Relaxed surfaces of Ti8O15 (P-1)

Miller indices refer to the conventional cell with roughly a = 5.5 Å, b = 7.1 Å, c = 13.4 Å, alpha = 100.5°, beta = 96.3°, gamma = 108.5°. A slab's termination, or an adsorbate's site, needn't be the most stable one. Unless it was free, the lattice is the bulk crystal's, which may come from another functional.

A (103) slab (90 O and 48 Ti atoms, net moment 7.9 μB), relaxed in r2SCAN:
138
Lattice="7.1229 0 0 2.8245 22.243 0 0 0 24.0356" pbc="T T F"
O 3.108 19.467 7.431
O 8.992 22.22 7.445
O 5.001 2.666 7.645
O 3.83 5.343 7.819
O 3.363 15.131 7.865
O 2.711 8.082 7.992
O 1.629 10.849 8.169
O 7.978 13.644 8.195
O 6.664 16.196 8.199
O 8.958 17.316 8.327
Ti 8.702 15.359 8.431
O 7.723 19.92 8.431
Ti 9.584 20.837 8.448
O 5.469 18.878 8.465
Ti 5.585 1.237 8.62
O 4.309 21.637 8.589
O 3.742 0.384 8.651
Ti 4.972 15.412 8.739
Ti 7.212 18.045 8.713
Ti 3.557 18.3 8.75
O 0.292 2.075 8.804
O 2.55 3.076 8.812
Ti 4.415 3.893 8.818
Ti 6.036 20.759 8.846
O 1.352 5.766 8.917
O 6.211 4.756 9.038
Ti 3.188 6.537 8.957
O 7.311 8.474 8.979
Ti 2.027 1.217 9.072
Ti 1.973 9.249 9.085
Ti 0.836 3.915 9.215
Ti 8.039 12.125 9.185
O 4.995 7.417 9.251
O 6.264 11.151 9.33
Ti 6.769 6.616 9.441
Ti 5.624 9.185 9.597
O 5.253 13.862 9.62
O 3.807 10.144 9.667
Ti 4.549 12.042 9.655
O 4.343 16.718 9.783
O 3.041 19.425 9.961
O 9.008 22.031 10.004
O 2.668 12.644 10.075
O 4.948 2.48 10.201
O 8.669 15.331 10.254
O 3.663 5.194 10.395
O 7.299 17.976 10.505
O 2.422 7.88 10.561
O 6.09 20.644 10.645
O 8.425 10.55 10.796
O 2.049 1.11 10.868
O 0.922 3.854 11.034
O 7.367 12.951 11.186
O 6.917 6.543 11.26
O 5.978 9.338 11.41
Ti 3.101 11.103 11.38
O 4.979 11.956 11.544
Ti 2.062 13.933 11.557
O 6.178 15.764 11.641
Ti 6.812 11.109 11.711
Ti 7.995 16.523 11.724
Ti 5.643 13.929 11.825
O 3.817 14.629 11.758
Ti 9.059 21.907 11.836
O 2.598 17.376 11.881
O 4.922 18.451 11.931
Ti 6.692 19.256 11.94
Ti 4.992 2.355 12.033
Ti 4.389 16.549 12.003
O 8.491 20.048 12.009
O 3.713 21.099 12.026
O 4.458 0.454 12.105
Ti 5.513 21.891 12.096
O 6.782 1.528 12.154
Ti 3.737 4.975 12.211
Ti 3.145 19.24 12.2
Ti 1.385 2.382 12.311
O 5.563 4.276 12.277
Ti 2.569 7.795 12.325
O 3.202 3.14 12.395
Ti 7.318 4.971 12.479
O 4.401 6.948 12.492
O 3.402 9.566 12.626
Ti 6.279 7.801 12.656
O 2.013 5.953 12.849
O 2.463 12.362 12.776
O 8.458 15.05 13.002
O 8.078 8.354 13.239
O 7.331 17.794 13.167
O 6.114 20.503 13.39
O 2.081 0.928 13.531
O 6.959 11.024 13.475
O 5.717 13.71 13.64
O 0.711 3.573 13.781
O 4.432 16.424 13.834
O 6.712 6.261 13.96
O 3.196 19.116 14.032
O 9.163 21.722 14.075
O 5.037 2.186 14.252
O 4.127 5.043 14.416
Ti 4.831 6.862 14.38
O 5.573 8.76 14.369
Ti 3.756 9.719 14.439
Ti 2.611 12.289 14.595
O 3.116 7.753 14.706
O 4.386 11.488 14.785
Ti 8.544 14.99 14.821
Ti 1.341 6.779 14.85
Ti 7.407 9.655 14.951
O 3.169 14.148 14.997
Ti 7.353 17.687 14.964
O 2.069 10.43 15.056
Ti 6.192 12.368 15.078
O 8.028 13.139 15.118
Ti 4.965 15.011 15.218
O 6.83 15.828 15.224
O 9.088 16.83 15.231
Ti 6.168 20.388 15.19
Ti 5.823 0.604 15.286
Ti 2.168 0.859 15.323
Ti 4.408 3.492 15.296
Ti 3.795 17.668 15.415
O 5.638 18.521 15.385
O 7.895 19.51 15.446
O 3.911 0.026 15.571
Ti 0.678 3.545 15.604
Ti 2.621 20.31 15.587
O 4.482 21.228 15.605
O 0.422 1.588 15.709
O 2.716 2.708 15.837
O 1.402 5.26 15.841
O 7.751 8.055 15.867
O 6.669 10.823 16.044
O 6.017 3.773 16.17
O 5.55 13.561 16.217
O 4.379 16.238 16.39
O 3.213 18.927 16.591
O 9.096 21.68 16.605

A (103) slab with F added as an adsorbate (1 F, 90 O and 48 Ti atoms, net moment 8.8 μB), relaxed in r2SCAN with the first 82 atoms held:
139
Lattice="7.1229 0 0 2.8245 22.243 0 0 0 24.0356" pbc="T T F"
O 3.108 19.467 6.181
O 8.992 22.22 6.195
O 5.001 2.666 6.395
O 3.83 5.343 6.569
O 3.363 15.131 6.615
O 2.711 8.082 6.742
O 1.629 10.849 6.919
O 7.978 13.644 6.945
O 6.664 16.196 6.949
O 8.958 17.316 7.077
Ti 8.702 15.359 7.181
O 5.469 18.878 7.215
O 7.723 19.92 7.181
Ti 9.584 20.837 7.198
O 4.309 21.637 7.339
O 3.742 0.384 7.401
Ti 5.585 1.237 7.37
Ti 4.972 15.412 7.489
Ti 7.212 18.045 7.463
Ti 3.557 18.3 7.5
O 0.292 2.075 7.554
O 2.55 3.076 7.562
Ti 4.415 3.893 7.568
Ti 6.036 20.759 7.596
O 1.352 5.766 7.667
Ti 3.188 6.537 7.707
O 7.311 8.474 7.729
Ti 2.027 1.217 7.822
O 6.211 4.756 7.788
Ti 1.973 9.249 7.835
Ti 8.039 12.125 7.935
Ti 0.836 3.915 7.965
O 4.995 7.417 8.001
O 6.264 11.151 8.08
Ti 6.769 6.616 8.191
Ti 5.624 9.185 8.347
O 3.807 10.144 8.417
Ti 4.549 12.042 8.405
O 5.253 13.862 8.37
O 4.343 16.718 8.533
O 3.041 19.425 8.711
O 2.668 12.644 8.825
O 9.008 22.031 8.754
O 4.948 2.48 8.951
O 8.669 15.331 9.004
O 3.663 5.194 9.145
O 2.422 7.88 9.311
O 7.299 17.976 9.255
O 6.09 20.644 9.395
O 8.425 10.55 9.546
O 2.049 1.11 9.618
O 0.922 3.854 9.784
O 7.367 12.951 9.936
O 6.917 6.543 10.01
Ti 3.101 11.103 10.13
O 5.978 9.338 10.16
O 4.979 11.956 10.294
Ti 2.062 13.933 10.307
O 6.178 15.764 10.391
Ti 6.812 11.109 10.461
O 3.817 14.629 10.508
Ti 7.995 16.523 10.474
Ti 5.643 13.929 10.575
O 2.598 17.376 10.631
Ti 9.059 21.907 10.586
O 4.922 18.451 10.681
Ti 6.692 19.256 10.69
Ti 4.992 2.355 10.783
Ti 4.389 16.549 10.753
O 8.491 20.048 10.759
O 3.713 21.099 10.776
Ti 5.513 21.891 10.846
O 4.458 0.454 10.855
O 6.782 1.528 10.904
Ti 3.145 19.24 10.95
O 5.563 4.276 11.027
Ti 3.737 4.975 10.961
Ti 1.385 2.382 11.061
O 3.202 3.14 11.145
Ti 2.569 7.795 11.075
Ti 7.318 4.971 11.229
Ti 6.279 7.801 11.406
O 4.413 6.95 11.295
O 3.384 9.57 11.376
O 2.461 12.361 11.527
O 1.99 5.948 11.585
O 8.456 15.048 11.753
O 7.33 17.793 11.917
O 8.046 8.354 11.975
O 6.113 20.502 12.14
O 6.952 11.019 12.224
O 2.084 0.927 12.278
O 5.712 13.707 12.388
O 0.705 3.572 12.529
O 4.429 16.419 12.582
O 6.67 6.263 12.705
O 3.193 19.112 12.779
O 9.158 21.72 12.824
O 5.014 2.184 13.003
O 4.09 5.034 13.141
O 5.545 8.732 13.092
Ti 3.762 9.692 13.182
Ti 2.603 12.287 13.344
Ti 4.799 6.814 13.409
O 3.082 7.726 13.416
O 4.375 11.469 13.517
Ti 1.306 6.763 13.592
Ti 8.539 14.984 13.571
Ti 7.412 9.65 13.705
O 3.163 14.137 13.747
Ti 7.35 17.684 13.714
O 2.066 10.425 13.796
Ti 6.182 12.353 13.823
O 8.022 13.128 13.863
Ti 6.165 20.384 13.94
Ti 5.82 0.601 14.038
Ti 4.965 15.004 13.968
O 6.826 15.821 13.974
O 9.084 16.822 13.979
Ti 2.167 0.856 14.071
Ti 4.399 3.489 14.053
O 5.634 18.514 14.132
Ti 3.791 17.662 14.165
O 7.891 19.503 14.194
O 3.907 0.016 14.323
Ti 2.619 20.308 14.335
O 4.478 21.22 14.35
O 0.423 1.572 14.45
Ti 0.672 3.536 14.357
O 2.713 2.698 14.591
O 1.383 5.247 14.582
O 7.767 8.063 14.604
O 6.655 10.813 14.789
O 6.014 3.726 14.91
O 5.54 13.549 14.961
O 4.374 16.231 15.137
F 5.11 6.698 15.156
O 3.209 18.922 15.337
O 9.091 21.675 15.354
